Relaxed structures: Fm-3m NaBr(100) on P4/nmm PrSF(001)

1 cell of NaBr(100) on 1 of PrSF(001), with [01-1] along [100]; the film is strained by −4.6% and −4.6% in the plane and +1.8% along its normal. The learned potential PET-MAD placed the film on the substrate, for up to three pairs of terminations. DFT then relaxed up to 6 Å on each side of the interface, with the rest of the substrate held and the rest of the film rigid, and the same atoms of each slab alone.

The interface (7 Br, 6 F, 7 Na, 6 Pr and 6 S atoms), relaxed in r2SCAN+rVV10:
32
Lattice="3.9719 0 0 0 3.9719 0 0 0 53.76" pbc="T T F"
S 1.99 0 7.006
Pr 0.005 1.98 7.936
F 1.989 1.982 9.578
F 0.006 3.968 9.58
Pr 1.987 3.97 11.206
S 0 1.986 12.075
S 1.986 0 14.148
Pr 0 1.986 14.994
F 0 0 16.575
F 1.986 1.986 16.575
Pr 1.986 0 18.157
S 0 1.986 19.003
S 1.986 0 21.076
Pr 0 1.986 21.932
F 0.002 0 23.51
F 1.986 1.987 23.51
Pr 1.988 0.001 25.109
S 0.002 1.987 25.942
Br 1.99 0.001 28.53
Na 0.004 1.987 28.674
Br 0.006 1.985 31.618
Na 1.992 3.971 31.585
Na 0.003 1.982 34.615
Br 1.989 3.968 34.615
Br 0.003 1.982 37.613
Na 1.989 3.968 37.613
Na 0.003 1.982 40.61
Br 1.989 3.968 40.61
Br 0.009 1.982 43.588
Na 1.995 3.969 43.632
Na 0.008 1.98 46.528
Br 1.994 3.965 46.693

The strained slab of Fm-3m NaBr(100) alone (7 Br and 7 Na atoms), relaxed in r2SCAN+rVV10:
14
Lattice="3.9719 0 0 0 3.9719 0 0 0 32" pbc="T T F"
Br 2.014 0.008 6.921
Na 0.028 1.995 7.102
Na 2.01 0.008 9.958
Br 0.027 1.992 10.021
Br 2.01 0.004 13.001
Na 0.024 1.99 13.001
Na 2.01 0.004 15.998
Br 0.024 1.99 15.998
Br 2.01 0.004 18.996
Na 0.024 1.99 18.996
Na 2.016 0.004 22.018
Br 0.029 1.989 21.974
Na 0.028 1.988 24.914
Br 2.014 0.001 25.079
